Relaxed structures from a DFT study of Li on Ru's site in Ru (P63/mmc)

They can include metastable forms and reference structures, such as a clean host or a free molecule. Learned potentials proposed many of the starting structures, and made any amorphous part.

A periodic cell (LiRu215), relaxed in r2SCAN:
216
Lattice="12.1703 -7.0265 0 0 -14.0531 0 0 0 -17.0541" pbc="T T T"
Ru 8.113 -17.175 -15.988
Ru 10.814 -17.171 -15.988
Ru 4.057 -14.834 -15.988
Ru 6.762 -14.833 -15.988
Ru 9.475 -14.848 -15.988
Li 0 -12.492 -15.988
Ru 2.711 -12.491 -15.988
Ru 5.392 -12.492 -15.988
Ru 8.114 -12.492 -15.988
Ru 10.817 -12.491 -15.988
Ru 6.761 -10.15 -15.988
Ru 1.356 -10.144 -15.988
Ru 4.058 -10.149 -15.988
Ru 9.474 -10.135 -15.988
Ru 0 -7.807 -15.988
Ru 2.696 -7.821 -15.988
Ru 5.409 -7.807 -15.988
Ru 8.113 -7.807 -15.988
Ru 10.815 -7.813 -15.988
Ru 1.353 -5.465 -15.988
Ru 4.057 -5.465 -15.988
Ru 6.778 -5.466 -15.988
Ru 9.46 -5.464 -15.988
Ru 0 -3.124 -15.988
Ru 2.697 -3.108 -15.988
Ru 5.409 -3.124 -15.988
Ru 1.355 -0.786 -15.988
Ru 9.474 -17.961 -13.866
Ru 5.411 -15.615 -13.856
Ru 8.114 -15.615 -13.855
Ru 10.819 -15.613 -13.855
Ru 4.057 -13.274 -13.855
Ru 6.76 -13.271 -13.859
Ru 9.465 -13.274 -13.859
Ru 2.696 -10.935 -13.866
Ru 5.408 -10.931 -13.855
Ru 8.115 -10.93 -13.859
Ru 10.818 -10.929 -13.855
Ru 1.351 -8.587 -13.855
Ru 4.056 -8.589 -13.855
Ru 6.76 -8.589 -13.856
Ru 9.464 -8.588 -13.855
Ru 0 -6.244 -13.856
Ru 2.705 -6.247 -13.859
Ru 5.41 -6.245 -13.859
Ru 8.113 -6.248 -13.855
Ru 1.352 -3.903 -13.855
Ru 4.055 -3.903 -13.859
Ru 6.762 -3.904 -13.855
Ru 0 -1.552 -13.866
Ru 2.706 -1.561 -13.855
Ru 10.827 -20.294 -13.834
Ru 1.343 -13.267 -13.834
Ru 0 -10.941 -13.834
Ru 8.115 -17.177 -11.728
Ru 10.818 -17.174 -11.723
Ru 4.057 -14.834 -11.726
Ru 6.761 -14.834 -11.724
Ru 9.466 -14.833 -11.725
Ru 0 -12.492 -11.735
Ru 2.706 -12.492 -11.723
Ru 5.409 -12.492 -11.725
Ru 8.114 -12.492 -11.726
Ru 10.818 -12.492 -11.724
Ru 4.055 -10.151 -11.728
Ru 1.353 -10.148 -11.723
Ru 6.761 -10.149 -11.724
Ru 9.466 -10.15 -11.725
Ru 0 -7.807 -11.726
Ru 2.705 -7.807 -11.725
Ru 5.409 -7.807 -11.724
Ru 8.113 -7.807 -11.726
Ru 10.817 -7.809 -11.723
Ru 1.352 -5.465 -11.724
Ru 4.057 -5.465 -11.726
Ru 6.761 -5.465 -11.725
Ru 9.464 -5.466 -11.723
Ru 0 -3.121 -11.728
Ru 2.705 -3.123 -11.725
Ru 5.409 -3.123 -11.724
Ru 1.354 -0.782 -11.723
Ru 9.467 -17.957 -9.601
Ru 5.409 -15.615 -9.592
Ru 8.114 -15.615 -9.594
Ru 10.817 -15.614 -9.592
Ru 1.352 -13.272 -9.595
Ru 4.058 -13.272 -9.592
Ru 6.761 -13.273 -9.592
Ru 9.467 -13.272 -9.592
Ru 0 -10.93 -9.595
Ru 2.703 -10.931 -9.601
Ru 5.408 -10.931 -9.594
Ru 8.113 -10.93 -9.592
Ru 10.818 -10.929 -9.594
Ru 1.353 -8.587 -9.592
Ru 4.056 -8.589 -9.594
Ru 6.761 -8.588 -9.592
Ru 9.466 -8.589 -9.592
Ru 0 -6.245 -9.592
Ru 2.704 -6.245 -9.592
Ru 5.409 -6.247 -9.592
Ru 8.113 -6.245 -9.592
Ru 10.818 -6.246 -9.595
Ru 1.352 -3.903 -9.594
Ru 4.058 -3.903 -9.592
Ru 6.762 -3.904 -9.594
Ru 0 -1.56 -9.601
Ru 2.704 -1.563 -9.592
Ru 8.116 -17.177 -7.461
Ru 10.819 -17.177 -7.461
Ru 4.057 -14.834 -7.461
Ru 6.762 -14.835 -7.461
Ru 9.466 -14.834 -7.461
Ru 0 -12.492 -7.461
Ru 2.703 -12.492 -7.461
Ru 5.408 -12.492 -7.461
Ru 8.114 -12.492 -7.461
Ru 10.819 -12.491 -7.461
Ru 1.352 -10.15 -7.461
Ru 4.054 -10.151 -7.461
Ru 6.76 -10.149 -7.461
Ru 9.466 -10.149 -7.461
Ru 0 -7.807 -7.461
Ru 2.704 -7.808 -7.461
Ru 5.409 -7.808 -7.461
Ru 8.113 -7.808 -7.461
Ru 10.818 -7.806 -7.461
Ru 1.352 -5.464 -7.461
Ru 4.057 -5.465 -7.461
Ru 6.762 -5.465 -7.461
Ru 9.467 -5.465 -7.461
Ru 0 -3.12 -7.461
Ru 2.704 -3.122 -7.461
Ru 5.41 -3.123 -7.461
Ru 1.352 -0.78 -7.461
Ru 9.467 -17.957 -5.322
Ru 5.409 -15.615 -5.33
Ru 8.114 -15.615 -5.329
Ru 10.817 -15.614 -5.33
Ru 1.352 -13.272 -5.327
Ru 4.058 -13.272 -5.33
Ru 6.761 -13.273 -5.33
Ru 9.467 -13.272 -5.33
Ru 0 -10.93 -5.327
Ru 2.703 -10.931 -5.322
Ru 5.408 -10.931 -5.329
Ru 8.113 -10.93 -5.33
Ru 10.818 -10.929 -5.329
Ru 1.353 -8.587 -5.33
Ru 4.056 -8.589 -5.329
Ru 6.761 -8.588 -5.33
Ru 9.466 -8.589 -5.33
Ru 0 -6.245 -5.33
Ru 2.704 -6.245 -5.33
Ru 5.409 -6.247 -5.33
Ru 8.113 -6.245 -5.33
Ru 10.818 -6.246 -5.327
Ru 1.352 -3.903 -5.329
Ru 4.058 -3.903 -5.33
Ru 6.762 -3.904 -5.329
Ru 0 -1.56 -5.322
Ru 2.704 -1.563 -5.33
Ru 8.115 -17.177 -3.194
Ru 10.818 -17.174 -3.2
Ru 4.057 -14.834 -3.196
Ru 6.761 -14.834 -3.198
Ru 9.466 -14.833 -3.198
Ru 0 -12.492 -3.187
Ru 2.706 -12.492 -3.2
Ru 5.409 -12.492 -3.198
Ru 8.114 -12.492 -3.197
Ru 10.818 -12.492 -3.198
Ru 4.055 -10.151 -3.194
Ru 1.353 -10.148 -3.2
Ru 6.761 -10.149 -3.198
Ru 9.466 -10.15 -3.198
Ru 0 -7.807 -3.196
Ru 2.705 -7.807 -3.198
Ru 5.409 -7.807 -3.198
Ru 8.113 -7.807 -3.196
Ru 10.817 -7.809 -3.2
Ru 1.352 -5.465 -3.198
Ru 4.057 -5.465 -3.197
Ru 6.761 -5.465 -3.198
Ru 9.464 -5.466 -3.2
Ru 0 -3.121 -3.194
Ru 2.705 -3.123 -3.198
Ru 5.409 -3.123 -3.198
Ru 1.354 -0.782 -3.2
Ru 10.827 -20.294 -1.088
Ru 9.474 -17.961 -1.057
Ru 5.411 -15.615 -1.066
Ru 8.114 -15.615 -1.067
Ru 10.819 -15.613 -1.067
Ru 1.343 -13.267 -1.088
Ru 4.057 -13.274 -1.067
Ru 6.76 -13.271 -1.064
Ru 9.465 -13.274 -1.064
Ru 0 -10.941 -1.088
Ru 2.696 -10.935 -1.057
Ru 5.408 -10.931 -1.067
Ru 8.115 -10.93 -1.064
Ru 10.818 -10.929 -1.067
Ru 1.351 -8.587 -1.067
Ru 4.056 -8.589 -1.067
Ru 6.76 -8.589 -1.066
Ru 9.464 -8.588 -1.067
Ru 0 -6.244 -1.066
Ru 2.705 -6.247 -1.064
Ru 5.41 -6.245 -1.064
Ru 8.113 -6.248 -1.067
Ru 1.352 -3.903 -1.067
Ru 4.055 -3.903 -1.064
Ru 6.762 -3.904 -1.067
Ru 0 -1.552 -1.057
Ru 2.706 -1.561 -1.067
